Relaxed structures from a DFT study of a free-standing 0.64 nm thick (001) film of Al3Ti (I4/mmm); D022 structure, 3 atomic layers, both faces Al-terminated

They can include metastable forms, forms that only their symmetry keeps from distorting, and reference structures, such as a clean host or a free molecule. Many lattices were held, and may come from another functional.

A film (5 Al and 1 Ti atoms), relaxed in PBEsol:
6
Lattice="3.8223 0 0 0 3.8223 0 0 0 19.3" pbc="T T F"
Al 1.911 0 7.604
Al 0 1.911 7.604
Ti 0 0 9.65
Al 1.911 1.911 9.65
Al 1.911 0 11.696
Al 0 1.911 11.696

A film (5 Al and 1 Ti atoms), relaxed in r2SCAN:
6
Lattice="3.8223 0 0 0 3.8223 0 0 0 19.3" pbc="T T F"
Al 1.911 0 7.604
Al 0 1.911 7.604
Ti 0 0 9.65
Al 1.911 1.911 9.65
Al 1.911 0 11.696
Al 0 1.911 11.696
